Relaxed structures from a DFT study of the gas-phase reaction HfI4 + Si(OH)(OSiH3)3 → Hf(OSi(OSiH3)3)I3 + HI; second reactant: a molecular model of a lone silanol, surface modeled: silica

They can include metastable forms and fragments. Learned potentials proposed many of the starting structures.

The reactants' complex (10 H, 1 Hf, 4 I, 4 O and 4 Si atoms, singlet), relaxed in ωB97X-D3(BJ):
23
pbc="F F F"
Hf 1.606 -1.735 -1.877
I 0.104 -3.581 -0.684
I 0.234 0.226 -3.11
I 4.148 -1.468 -0.974
I 2.269 -3.076 -4.079
O 1.285 -0.425 -0.031
H 2.107 -0.398 0.484
Si -0.034 0.387 0.641
O -1.351 -0.353 0.124
Si -2.692 -0.283 -0.839
H -2.778 1.049 -1.482
H -3.867 -0.493 0.042
H -2.618 -1.357 -1.852
O 0.038 1.929 0.222
Si 0.877 3.049 -0.653
H 1.126 4.208 0.238
H 0.069 3.473 -1.817
H 2.168 2.466 -1.092
O 0.136 0.223 2.234
Si -0.561 -0.753 3.375
H -2.02 -0.492 3.425
H -0.313 -2.174 3.03
H 0.066 -0.422 4.675

The reactants' complex (10 H, 1 Hf, 4 I, 4 O and 4 Si atoms, singlet), relaxed in ωB97X-D3(BJ):
23
pbc="F F F"
Hf -0.55 -2.566 -0.252
I -2.064 -4.454 -1.361
I 1.159 -2.242 -2.364
I 1.157 -3.805 1.388
I -2.385 -1.886 1.714
O -1.579 -0.692 -1.213
H -2.507 -0.674 -0.932
Si -0.614 0.5 -0.545
O -1.486 1.476 0.364
Si -1.786 1.853 1.953
H -1.593 3.317 2.085
H -0.811 1.138 2.809
H -3.176 1.486 2.29
O 0.36 -0.498 0.345
Si 1.727 -0.178 1.285
H 2.884 -0.86 0.68
H 1.875 1.298 1.21
H 1.449 -0.608 2.667
O 0.192 1.296 -1.654
Si 1.633 1.468 -2.456
H 2.704 0.816 -1.666
H 1.525 0.888 -3.809
H 1.89 2.926 -2.538
